Relaxed structures: I41/amd Sn(110) on R-3m MoB2(10-14)

7 cells of Sn(110) on 4 of MoB2(10-14), with [1-10] along [3-2-1-1]; the film is strained by +1.7% and +0.2% in the plane and −0.5% along its normal. The learned potential PET-MAD placed the film on the substrate, for up to three pairs of terminations. DFT then relaxed up to 6 Å on each side of the interface, with the rest of the substrate held and the rest of the film rigid, and the same atoms of each slab alone.

The interface (B80Mo40Sn42), relaxed in r2SCAN+rVV10:
162
Lattice="3.0095 7.7869 0 -9.0284 7.7869 0 0 0 35.84" pbc="T T F"
B 0 2.348 6.71
B -6.019 10.135 6.71
B -3.01 10.135 6.71
B 0 10.135 6.71
Mo -7.524 8.423 6.803
Mo -4.515 8.423 6.803
Mo -1.505 8.423 6.803
Mo 1.504 8.423 6.803
B -6.021 6.716 6.878
B -3.011 6.716 6.878
B -0.002 6.716 6.878
B -6.021 14.503 6.878
B -1.505 2.852 7.279
B -7.524 10.638 7.279
B -4.514 10.639 7.279
B -1.505 10.638 7.279
B -4.517 6.287 7.526
B -1.507 6.286 7.526
B 1.502 6.286 7.526
B -4.517 14.073 7.526
Mo -3.009 4.539 7.663
Mo 0.001 4.539 7.663
Mo -6.018 12.325 7.663
Mo -3.009 12.325 7.663
B -7.525 7.708 8.938
B -4.516 7.708 8.938
B -1.506 7.708 8.938
B 1.503 7.708 8.938
Mo 0.001 1.704 8.994
B -1.506 3.507 9.026
Mo -6.019 9.491 8.994
Mo -3.009 9.491 8.994
Mo 0 9.491 8.994
B -7.525 11.294 9.026
B -4.515 11.294 9.026
B -1.506 11.294 9.026
B -3.011 3.865 9.832
B -0.001 3.865 9.832
B -6.02 11.652 9.832
B -3.011 11.651 9.832
Mo -4.514 5.695 9.926
Mo -1.505 5.695 9.926
Mo 1.504 5.695 9.926
Mo -4.514 13.482 9.926
B -6.02 7.494 9.988
B -3.01 7.494 9.988
B -0.001 7.494 9.988
B -6.02 15.281 9.988
B 0 1.071 11.248
B -6.019 8.858 11.248
B -3.01 8.858 11.248
B 0 8.858 11.248
Mo -1.505 2.881 11.316
Mo -7.524 10.668 11.316
Mo -4.514 10.668 11.316
Mo -1.505 10.668 11.316
B -3.01 4.708 11.376
B 0 4.708 11.376
B -6.019 12.495 11.376
B -3.01 12.495 11.376
B -4.513 5.069 12.164
B -1.504 5.067 12.166
B 1.505 5.069 12.169
Mo -6.021 6.89 12.25
Mo -3.011 6.891 12.249
B -4.513 12.856 12.17
Mo -0.001 6.891 12.251
B -7.529 8.694 12.311
B -4.517 8.693 12.313
B -1.508 8.694 12.311
B 1.5 8.694 12.313
Mo -6.02 14.678 12.255
B -1.503 2.252 13.573
Mo -3.011 4.064 13.639
Mo -0.003 4.066 13.636
B -7.525 10.037 13.568
B -4.512 10.033 13.568
B -1.502 10.037 13.571
Mo -6.024 11.849 13.635
Mo -3.005 11.85 13.636
B -4.514 5.884 13.71
B -1.504 5.885 13.712
B 1.505 5.888 13.721
B -4.518 13.667 13.727
B -6.016 6.249 14.519
B -3.007 6.24 14.526
B 0.002 6.246 14.537
B -6.022 14.038 14.539
B -0.005 2.066 14.605
Mo -4.516 8.04 14.564
Mo -1.5 8.04 14.566
Mo -7.526 8.052 14.575
Mo 1.512 8.05 14.584
B -6.028 9.849 14.604
B -3.007 9.856 14.621
B 0.003 9.856 14.615
B 0.008 3.428 15.925
Mo -4.52 5.245 15.926
Mo -1.503 5.236 15.936
Mo 1.51 5.236 15.94
B -6.025 11.22 15.918
B -3.006 11.237 15.942
Mo -4.512 13.025 15.908
B -3.007 3.442 15.957
B -6.01 6.979 16.16
B -3.008 6.995 16.165
B -0.004 6.97 16.211
B -6.02 14.735 16.237
B -1.496 3.118 16.747
B -4.523 10.928 16.73
Mo 0.014 1.394 16.803
B -7.509 7.378 16.827
B -1.513 7.417 16.847
Mo -5.983 9.172 16.79
Mo -3.018 9.18 16.772
Mo -0.021 9.171 16.799
B -7.524 10.917 16.774
B -1.503 10.912 16.756
B -4.507 7.405 16.884
B 1.502 7.408 16.854
Sn 1.3 4.362 18.818
Sn -1.526 5.185 18.821
Sn -4.447 5.758 18.782
Sn -7.3 8.053 19.101
Sn -1.558 9.758 19.135
Sn -4.703 10.461 19.058
Sn 1.541 8.593 19.155
Sn -4.273 13.146 20.492
Sn -1.327 7.325 20.947
Sn -1.526 3.122 20.997
Sn 1.784 6.305 21.023
Sn -4.272 8.216 21.005
Sn -4.492 4.022 21.229
Sn -7.65 10.065 21.196
Sn 0.034 4.754 23.027
Sn -6.104 6.942 23.026
Sn 0.031 0.275 23.067
Sn -2.937 5.85 23.083
Sn 0.031 9.133 23.087
Sn -3.079 10.192 23.067
Sn -5.833 11.402 23.076
Sn 0.054 2.489 25.099
Sn -2.955 3.602 25.099
Sn 0.054 6.939 25.099
Sn -2.955 8.051 25.099
Sn -5.965 9.164 25.099
Sn -2.955 12.501 25.099
Sn -5.965 13.613 25.099
Sn 1.555 4.155 27.197
Sn -1.455 5.268 27.197
Sn -4.465 6.38 27.197
Sn -7.474 7.492 27.197
Sn 1.554 8.605 27.197
Sn -1.455 9.717 27.197
Sn -4.465 10.83 27.197
Sn -1.423 3.044 29.172
Sn -4.432 4.156 29.172
Sn 1.587 6.381 29.172
Sn -1.423 7.493 29.172
Sn -4.432 8.606 29.172
Sn -7.441 9.718 29.172
Sn -4.432 13.055 29.172

The strained slab of I41/amd Sn(110) alone (Sn42), relaxed in r2SCAN+rVV10:
42
Lattice="3.0095 7.7869 0 -9.0284 7.7869 0 0 0 24" pbc="T T F"
Sn 0.827 4.036 6.873
Sn -2.182 5.149 6.872
Sn -5.192 6.262 6.872
Sn -8.201 7.374 6.871
Sn 0.827 8.487 6.873
Sn -2.182 9.598 6.873
Sn -5.192 10.711 6.874
Sn -1.371 2.855 8.767
Sn -4.381 3.967 8.766
Sn 1.639 6.192 8.766
Sn -1.371 7.304 8.767
Sn -4.381 8.416 8.767
Sn -7.391 9.529 8.767
Sn -4.38 12.868 8.767
Sn -0.355 4.715 11.011
Sn -3.365 5.827 11.011
Sn -6.374 6.94 11.011
Sn 2.654 8.052 11.011
Sn -0.355 9.165 11.011
Sn -3.365 10.277 11.011
Sn -6.374 11.389 11.011
Sn 0.129 2.492 13.009
Sn -2.88 3.604 13.009
Sn 0.129 6.942 13.009
Sn -2.88 8.054 13.009
Sn -5.889 9.166 13.009
Sn -2.88 12.504 13.009
Sn -5.889 13.616 13.009
Sn -1.38 5.27 15.107
Sn -4.389 6.383 15.107
Sn -7.399 7.495 15.107
Sn 1.63 8.608 15.107
Sn -1.38 9.72 15.107
Sn -4.389 10.833 15.107
Sn -7.399 11.945 15.107
Sn -1.347 3.046 17.081
Sn -4.357 4.159 17.081
Sn 1.662 6.384 17.081
Sn -1.347 7.496 17.081
Sn -4.357 8.608 17.081
Sn -7.366 9.721 17.081
Sn -4.357 13.058 17.081
